Relaxed structures from a DFT study of a neutral Sb atom on Si's site in clean Si(001)-2×1, calculated in a cell of four dimers

They can include metastable forms and reference structures, such as a clean host or a free molecule. Learned potentials proposed many of the starting structures, and made any amorphous part.

A slab (H16SbSi111), relaxed in r2SCAN+rVV10 with the first 32 atoms held:
128
Lattice="10.8716 0 0 0 10.8716 0 0 0 32.5" pbc="T T F"
H 3.276 0.558 6
H 8.711 0.558 6
H 4.878 2.16 6
H 10.314 2.16 6
H 0.558 3.276 6
H 5.994 3.276 6
H 2.16 4.878 6
H 7.596 4.878 6
H 3.276 5.994 6
H 8.711 5.994 6
H 4.878 7.596 6
H 10.314 7.596 6
H 0.558 8.711 6
H 5.994 8.711 6
H 2.16 10.314 6
H 7.596 10.314 6
Si 4.077 1.359 6.968
Si 9.513 1.359 6.968
Si 1.359 4.077 6.968
Si 6.795 4.077 6.968
Si 4.077 6.795 6.968
Si 9.513 6.795 6.968
Si 1.359 9.513 6.968
Si 6.795 9.513 6.968
Si 0 0 8.327
Si 5.436 0 8.327
Si 2.718 2.718 8.327
Si 8.154 2.718 8.327
Si 0 5.436 8.327
Si 5.436 5.436 8.327
Si 2.718 8.154 8.327
Si 8.154 8.154 8.327
Si 6.802 1.345 9.684
Si 1.36 1.36 9.686
Si 4.078 4.078 9.688
Si 9.526 4.07 9.677
Si 1.345 6.802 9.684
Si 6.793 6.793 9.681
Si 4.07 9.526 9.677
Si 9.512 9.512 9.693
Si 5.422 2.687 11.035
Si 2.687 5.423 11.035
Si 8.184 5.449 11.022
Si 5.449 8.184 11.022
Si 2.714 0.002 11.05
Si 0.002 2.714 11.05
Si 10.869 8.157 11.063
Si 8.157 10.869 11.063
Si 6.91 3.972 12.315
Si 3.972 6.91 12.315
Si 4.072 1.345 12.426
Si 9.531 1.351 12.42
Si 1.345 4.072 12.426
Si 9.515 6.789 12.426
Si 1.351 9.531 12.42
Si 6.789 9.515 12.426
Si 0.006 0.006 13.794
Si 2.676 2.677 13.778
Si 8.194 2.699 13.804
Sb 5.442 5.442 13.802
Si 10.866 5.43 13.791
Si 2.699 8.195 13.804
Si 8.173 8.173 13.78
Si 5.43 10.866 13.791
Si 6.796 1.355 15.132
Si 1.354 6.797 15.132
Si 9.522 9.522 15.141
Si 1.344 1.344 15.191
Si 9.524 4.082 15.183
Si 4.082 9.524 15.183
Si 3.957 3.957 15.255
Si 6.909 6.909 15.305
Si 8.154 0.003 16.492
Si 5.451 2.684 16.525
Si 2.684 5.451 16.525
Si 0.003 8.155 16.492
Si 10.87 2.718 16.563
Si 8.189 5.423 16.597
Si 5.422 8.189 16.597
Si 2.718 10.87 16.563
Si 9.486 1.335 17.889
Si 4.1 1.367 17.91
Si 1.367 4.1 17.91
Si 6.767 4.054 17.9
Si 4.053 6.768 17.9
Si 9.559 6.826 17.91
Si 1.335 9.486 17.889
Si 6.826 9.559 17.91
Si 10.849 10.849 19.246
Si 5.459 0.023 19.276
Si 8.106 2.668 19.255
Si 2.767 2.767 19.256
Si 5.414 5.414 19.258
Si 0.023 5.459 19.276
Si 2.668 8.106 19.255
Si 8.205 8.206 19.256
Si 1.372 1.373 20.503
Si 9.492 4.061 20.514
Si 6.811 6.812 20.506
Si 4.061 9.492 20.514
Si 6.778 1.347 20.727
Si 4.095 4.096 20.72
Si 1.347 6.778 20.727
Si 9.535 9.535 20.717
Si 2.716 0.001 21.83
Si 0 2.716 21.831
Si 8.15 5.438 21.836
Si 5.437 8.151 21.836
Si 8.157 0.001 22.116
Si 5.436 2.722 22.12
Si 2.722 5.436 22.12
Si 0.001 8.157 22.116
Si 3.929 1.355 23.351
Si 9.519 1.506 23.354
Si 1.356 3.929 23.351
Si 6.941 4.085 23.359
Si 9.366 6.793 23.352
Si 4.085 6.94 23.359
Si 6.794 9.366 23.353
Si 1.507 9.519 23.354
Si 10.177 4.742 24.048
Si 4.742 10.176 24.048
Si 0.699 0.699 24.053
Si 6.137 6.136 24.059
Si 2.265 2.264 24.795
Si 8.613 3.176 24.792
Si 7.704 7.703 24.798
Si 3.177 8.613 24.792

A slab (H16SbSi111), relaxed in r2SCAN+rVV10 with the first 32 atoms held:
128
Lattice="10.8716 0 0 0 10.8716 0 0 0 32.5" pbc="T T F"
H 3.276 0.558 6
H 8.711 0.558 6
H 4.878 2.16 6
H 10.314 2.16 6
H 0.558 3.276 6
H 5.994 3.276 6
H 2.16 4.878 6
H 7.596 4.878 6
H 3.276 5.994 6
H 8.711 5.994 6
H 4.878 7.596 6
H 10.314 7.596 6
H 0.558 8.711 6
H 5.994 8.711 6
H 2.16 10.314 6
H 7.596 10.314 6
Si 4.077 1.359 6.968
Si 9.513 1.359 6.968
Si 1.359 4.077 6.968
Si 6.795 4.077 6.968
Si 4.077 6.795 6.968
Si 9.513 6.795 6.968
Si 1.359 9.513 6.968
Si 6.795 9.513 6.968
Si 0 0 8.327
Si 5.436 0 8.327
Si 2.718 2.718 8.327
Si 8.154 2.718 8.327
Si 0 5.436 8.327
Si 5.436 5.436 8.327
Si 2.718 8.154 8.327
Si 8.154 8.154 8.327
Si 6.802 1.345 9.684
Si 1.359 1.36 9.686
Si 4.078 4.078 9.688
Si 9.526 4.07 9.677
Si 1.345 6.802 9.684
Si 6.793 6.793 9.681
Si 4.07 9.526 9.677
Si 9.512 9.512 9.693
Si 2.714 0.003 11.05
Si 0.002 2.714 11.05
Si 5.423 2.687 11.035
Si 2.687 5.423 11.035
Si 8.184 5.449 11.022
Si 5.449 8.184 11.022
Si 10.869 8.157 11.063
Si 8.157 10.869 11.063
Si 6.91 3.971 12.315
Si 3.971 6.911 12.315
Si 4.071 1.346 12.425
Si 9.531 1.352 12.42
Si 1.345 4.072 12.425
Si 9.514 6.789 12.426
Si 1.352 9.531 12.42
Si 6.789 9.514 12.426
Si 0.011 0.011 13.792
Si 2.681 2.682 13.778
Si 8.19 2.695 13.804
Sb 5.448 5.448 13.8
Si 10.861 5.426 13.79
Si 2.694 8.19 13.804
Si 8.178 8.178 13.78
Si 5.425 10.861 13.79
Si 6.791 1.349 15.131
Si 1.348 6.792 15.131
Si 9.528 9.528 15.14
Si 1.35 1.351 15.19
Si 9.518 4.076 15.182
Si 4.076 9.518 15.182
Si 3.963 3.964 15.254
Si 6.916 6.916 15.307
Si 8.155 0.003 16.491
Si 5.451 2.685 16.523
Si 2.684 5.452 16.523
Si 0.003 8.155 16.491
Si 2.718 -0.001 16.562
Si 10.87 2.718 16.562
Si 8.189 5.423 16.596
Si 5.422 8.19 16.596
Si 9.485 1.335 17.887
Si 4.1 1.368 17.908
Si 1.368 4.1 17.908
Si 6.768 4.053 17.899
Si 4.053 6.768 17.899
Si 9.559 6.827 17.908
Si 1.335 9.486 17.887
Si 6.827 9.559 17.908
Si 10.822 10.823 19.246
Si 5.487 0.052 19.275
Si 2.74 2.741 19.253
Si 8.133 2.695 19.252
Si 5.386 5.387 19.257
Si 0.052 5.487 19.275
Si 2.695 8.134 19.252
Si 8.179 8.179 19.252
Si 1.342 1.343 20.501
Si 9.523 4.093 20.511
Si 6.781 6.782 20.503
Si 4.092 9.524 20.511
Si 6.817 1.386 20.726
Si 4.058 4.058 20.719
Si 1.385 6.817 20.726
Si 9.497 9.497 20.715
Si 2.716 0.002 21.828
Si 0 2.717 21.828
Si 8.15 5.438 21.832
Si 5.436 8.151 21.833
Si 8.158 0.002 22.115
Si 5.437 2.724 22.119
Si 2.723 5.437 22.119
Si 0.002 8.158 22.115
Si 4.073 1.213 23.349
Si 1.213 4.072 23.349
Si 9.51 6.65 23.35
Si 6.65 9.51 23.35
Si 9.663 1.364 23.353
Si 6.798 4.23 23.358
Si 4.23 6.798 23.358
Si 1.364 9.663 23.353
Si 8.851 3.416 24.049
Si 3.416 8.851 24.049
Si 2.021 2.021 24.05
Si 7.46 7.459 24.053
Si 0.457 0.457 24.797
Si 10.418 4.981 24.789
Si 5.896 5.895 24.805
Si 4.981 10.417 24.789
